Relaxed surfaces of InN (P63mc)

Miller indices refer to the conventional cell with roughly a = 3.5 Å, c = 17.2 Å. A slab's termination, or an adsorbate's site, needn't be the most stable one. Unless it was free, the lattice is the bulk crystal's, which may come from another functional.

A (11-20) slab (36 In and 36 N atoms), relaxed in r2SCAN+rVV10:
72
Lattice="6.1115 0 0 0 17.2241 0 0 0 23.1612" pbc="T T F"
N 6.003 2.123 7.141
N 1.997 5.028 7.114
N 4.114 7.877 7.109
N 0.108 10.735 7.141
N 4.115 13.64 7.114
N 1.997 16.489 7.109
In 1.766 2.991 7.323
In 3.88 5.84 7.345
In 4.345 11.603 7.323
In 2.231 14.452 7.345
In 0.123 0.088 7.378
In 5.989 8.7 7.378
N 2.969 2.141 8.906
In 4.997 2.839 8.885
N 5.08 4.997 8.92
In 0.99 5.73 8.894
N 1.086 7.879 8.939
In 3.11 8.607 8.875
N 3.143 10.753 8.906
In 1.115 11.451 8.885
N 1.032 13.609 8.92
In 5.121 14.342 8.894
N 5.025 16.491 8.939
In 3.001 17.219 8.875
N 6.032 2.143 10.69
In 1.965 2.848 10.71
N 2.018 5.012 10.687
In 4.063 5.721 10.713
N 4.123 7.886 10.678
In 0.054 8.597 10.728
N 0.079 10.755 10.69
In 4.147 11.46 10.71
N 4.093 13.624 10.687
In 2.049 14.333 10.713
N 1.988 16.498 10.678
In 6.057 17.209 10.728
In 1.007 5.721 12.448
In 3.11 8.597 12.433
In 5.104 14.333 12.448
In 3.001 17.209 12.433
N 2.977 2.143 12.471
In 5.021 2.848 12.451
N 5.074 5.012 12.474
N 1.068 7.886 12.483
N 3.135 10.755 12.471
In 1.091 11.46 12.451
N 1.038 13.624 12.474
N 5.044 16.498 12.483
N 2.024 4.997 14.241
N 4.142 7.879 14.222
N 4.088 13.609 14.241
N 1.969 16.491 14.222
N 6.024 2.141 14.255
In 1.941 2.839 14.276
In 4.046 5.73 14.267
In 0.055 8.607 14.286
N 0.087 10.753 14.255
In 4.17 11.451 14.276
In 2.065 14.342 14.267
In 6.057 17.219 14.286
In 3.179 0.088 15.783
In 4.822 2.991 15.838
In 0.824 5.84 15.816
In 2.933 8.7 15.783
In 1.29 11.603 15.838
In 5.287 14.452 15.816
N 2.947 2.123 16.02
N 5.052 5.028 16.047
N 3.164 10.735 16.02
N 1.059 13.64 16.047
N 1.058 7.877 16.052
N 5.053 16.489 16.052

A (21-30) slab (54 In and 54 N atoms), relaxed in r2SCAN+rVV10:
108
Lattice="9.3355 0 0 0 17.2241 0 0 0 24.7347" pbc="T T F"
N 9.29 2.127 7.083
In 0.144 0.129 7.383
N 2.026 5.065 7.468
N 1.989 16.443 7.49
In 1.726 3.052 7.627
In 2.229 14.433 7.767
N 4.119 7.906 7.912
N 4.103 13.608 7.912
In 3.815 5.866 8.066
In 4.315 11.574 8.174
N 5.934 2.154 8.264
N 6.187 10.726 8.386
In 6.051 0.15 8.544
In 7.874 2.987 8.451
In 5.905 8.675 8.577
N 7.953 16.409 8.586
N 7.999 5.058 8.691
In 0.58 5.884 8.875
N 0.69 13.515 9.003
In 8.096 14.358 8.977
N 0.728 7.987 9.113
In 2.671 0.017 9.383
N 2.623 2.148 9.391
In 2.709 8.564 9.409
In 0.831 11.425 9.391
N 2.804 10.743 9.476
In 4.621 2.881 9.752
N 4.638 16.469 9.837
N 4.682 5.026 9.857
In 4.714 14.328 9.862
In 6.703 5.716 10.179
In 6.768 11.407 10.324
N 6.688 13.579 10.302
N 6.756 7.88 10.359
N 8.609 2.145 10.488
In 8.657 0.022 10.626
In 8.779 8.552 10.652
N 8.751 10.73 10.755
In 1.252 2.898 10.913
N 1.323 5.049 10.923
N 1.309 16.466 10.917
In 1.382 14.325 11.078
In 3.306 5.736 11.376
N 3.403 7.902 11.423
N 3.373 13.607 11.41
In 3.436 11.441 11.499
N 5.261 2.142 11.736
In 5.28 17.21 11.808
In 5.386 8.586 11.878
N 5.426 10.749 11.892
In 7.282 2.849 12.011
N 7.294 16.481 12.083
N 7.317 5.003 12.186
In 7.333 14.328 12.284
In 0.002 5.716 12.45
N 0.018 13.615 12.549
N 0.041 7.869 12.652
In 0.053 11.461 12.724
N 1.909 2.137 12.843
In 2.055 8.598 12.927
In 1.949 17.198 12.857
N 2.074 10.754 12.999
In 3.899 2.829 13.236
N 3.962 4.995 13.324
N 3.932 16.514 13.311
In 4.029 14.349 13.359
In 5.953 5.713 13.657
N 6.026 7.854 13.818
In 6.083 11.51 13.822
N 6.012 13.661 13.812
N 7.919 2.118 13.98
In 8.014 8.634 14.109
In 7.891 17.164 14.083
N 8.062 10.757 14.246
In 0.567 2.795 14.411
N 0.647 4.967 14.433
N 0.579 16.492 14.376
In 0.632 14.328 14.556
In 2.621 5.716 14.872
N 2.697 7.857 14.897
N 2.653 13.638 14.877
In 2.714 11.493 14.983
N 4.531 2.131 15.258
In 6.504 2.813 15.344
N 4.712 10.76 15.344
In 4.626 17.176 15.326
In 4.664 8.629 15.352
N 6.608 16.599 15.621
N 6.645 4.903 15.732
In 8.575 5.746 15.758
In 6.755 14.496 15.86
N 8.672 13.67 16.043
N 8.718 7.797 16.148
In 1.43 0.063 16.158
In 1.284 8.762 16.191
N 1.148 2.114 16.349
In 8.797 11.599 16.284
N 1.401 10.766 16.471
In 3.02 2.962 16.56
In 3.52 14.479 16.669
N 3.232 4.996 16.823
N 3.216 16.518 16.823
In 5.106 5.821 16.967
In 5.609 11.664 17.107
N 5.347 7.831 17.245
N 5.309 13.677 17.266
In 7.191 8.741 17.352
N 7.381 10.739 17.652

A (10-10) slab (24 In and 24 N atoms), relaxed in r2SCAN+rVV10:
48
Lattice="3.5285 0 0 0 17.2241 0 0 0 26.5631" pbc="T T F"
N 0 2.187 7.092
In 0 0.21 7.377
In 1.764 3.057 7.902
N 1.764 16.385 8.036
N 1.764 5.091 8.284
In 1.764 14.349 8.463
In 0 5.954 8.989
N 0 13.416 9.136
N 0 8.085 9.322
In 0 11.266 9.509
N 1.764 2.16 10.043
In 1.764 0.06 10.192
In 1.764 8.499 10.336
N 1.764 10.718 10.439
In 0 2.958 10.991
N 0 16.417 11.073
N 0 5.092 11.179
In 0 14.289 11.342
In 1.764 5.74 12.174
N 1.764 13.584 12.288
N 1.764 7.889 12.451
In 1.764 11.433 12.516
N 0 2.138 13.063
In 0 17.201 13.152
In 0 8.589 13.411
N 0 10.75 13.5
In 1.764 2.821 14.047
N 1.764 16.501 14.112
N 1.764 4.972 14.275
In 1.764 14.352 14.389
In 0 5.677 15.221
N 0 13.704 15.384
N 0 7.805 15.49
In 0 11.57 15.572
N 1.764 2.106 16.124
In 1.764 17.111 16.227
In 1.764 8.672 16.371
N 1.764 10.772 16.52
In 0 2.654 17.054
N 0 16.697 17.241
N 0 4.804 17.427
In 0 14.566 17.574
In 1.764 5.737 18.1
N 1.764 13.703 18.279
N 1.764 7.773 18.527
In 1.764 11.669 18.661
In 0 8.822 19.187
N 0 10.799 19.472

A (11-21) slab (36 In and 36 N atoms), relaxed in r2SCAN+rVV10 with the first 28 atoms held:
72
Lattice="6.1115 0 0 3.0558 17.3142 0 0 0 24.6501" pbc="T T F"
N 5.093 4.464 10.387
In 1.019 5.173 10.46
N 7.13 7.324 10.68
In 3.056 8.031 10.753
N 3.056 10.176 10.972
In 7.13 10.88 11.044
N 7.13 13.031 11.265
In 5.093 13.741 11.337
N 5.093 15.891 11.558
In 3.056 16.598 11.63
N 6.112 1.429 11.85
In 2.037 2.134 11.922
N 2.037 4.284 12.142
In 4.074 4.994 12.215
N 4.074 7.144 12.435
In 6.112 7.851 12.508
N 6.112 9.997 12.727
In 4.074 10.701 12.799
N 4.074 12.852 13.02
In 8.149 13.561 13.092
N 8.149 15.712 13.313
In 6.112 16.418 13.385
N 3.056 1.25 13.605
In 5.093 1.954 13.677
N 5.093 4.105 13.897
In 1.019 4.814 13.97
N 7.13 6.965 14.19
In 3.056 7.671 14.263
N 7.074 8.765 7.079
In 3.013 8.58 7.382
N 3.235 10.647 7.44
In 7.221 11.001 7.578
N 7.096 13.128 7.703
In 5.298 14.1 7.979
N 5.111 16.176 7.983
N 6.059 1.718 8.33
In 3.237 16.97 8.34
In 1.81 2.581 8.583
N 1.992 4.646 8.592
N 4.114 7.461 8.84
In 3.893 5.37 8.894
In 6.152 8.238 8.93
N 6.065 10.342 9.333
In 4.105 11.108 9.292
N 4.058 13.242 9.516
In 8.122 13.829 9.476
N 8.115 16 9.788
In 6.105 16.749 9.811
N 3.03 1.589 10.064
In 5.055 2.287 10.124
N 3.069 9.81 14.509
In 7.156 10.515 14.581
N 7.118 12.67 14.797
In 5.095 13.382 14.875
N 5.048 15.538 15.08
In 3.019 16.236 15.191
N 6.075 1.073 15.41
In 2.009 1.714 15.441
N 2.102 3.899 15.643
In 4.106 4.725 15.778
In 5.918 7.656 15.836
N 4.038 6.796 15.949
In 4.269 10.503 16.161
N 6.16 9.65 16.266
In 8.318 13.34 16.444
N 4.092 12.516 16.584
In 6.241 16.172 16.729
N 8.129 15.356 16.89
In 4.849 1.718 17.055
N 2.96 0.88 17.161
In 0.908 4.288 17.305
N 5.06 3.754 17.497
